Crystal record: LaZrScSi (C2/m)

LaZrScSi was modelled from LaZr2Sn (Cmcm; itself a constructed crystal) by replacing Sn by Si, then making a 2 + 2 superlattice of Zr and Sc (001) planes (on the ordered crystal's own axes).

How was it computed?
The DFT code relaxed the cell in r2SCAN, with the DFT code's soft PAW datasets, plane waves to 500 eV, Gaussian smearing of 0.1 eV. That geometry also served for the hybrid HSE06. A copy was also relaxed with PBEsol.

Computing times, on virtual CPUs of a shared Intel Xeon server
Method | k-points | One run
r2SCAN | 7×4×7 | 3.2 min on 6 CPUs
PBEsol | 7×4×7 | 4.5 min on 2 CPUs
HSE06 | 7×4×7 | 4.4 min on 16 CPUs
One run is the wall time to compute the 16-atom cell from scratch, at fixed geometry with those k-points, plus any analysis of its bands, orbitals and charges, which differs between methods.

HSE06 tends to make a metal's bands too wide and its moments too large, so a GGA is often nearer to measurement. The density of states is a broadened average over interpolated bands, and can be 20% or more from the value at the Fermi level itself.

Where are the atoms?
The crystal is monoclinic, C2/m (No. 12), with a = 20.990 Å, b = 4.359 Å, c = 8.767 Å, β = 90.0°. Its sites are Sc 4i (0.5649, 0, 0.368), 4i (0.0589, 0, 0.628); Zr 4i (0.4444, 0, 0.122), 4i (0.0550, 0, 0.126); Si 4i (0.3519, 0, 0.372), 4i (0.6505, 0, 0.123); La 4i (0.1943, 0, 0.376), 4i (0.8055, 0, 0.124).

What does the calculation predict?
Property | Method and value
Formation energy (eV/atom) | r2SCAN gives −0.470, PBEsol gives −0.440
Volume per atom (Å³) | r2SCAN gives 25.07, PBEsol gives 23.80
Density of states within 0.4 eV of E_F (states/eV per atom) | r2SCAN gives 1.16, HSE06 gives 0.88, PBEsol gives 1.25

It has no band gap in r2SCAN, and the states at the Fermi level are mainly La d, Sc d and Zr d. It has none in HSE06 either.

What is known of its stability?
At 0 K, the machine-learned potential PET-MAD-S 1.6 finds no imaginary vibration in a supercell of 32 atoms.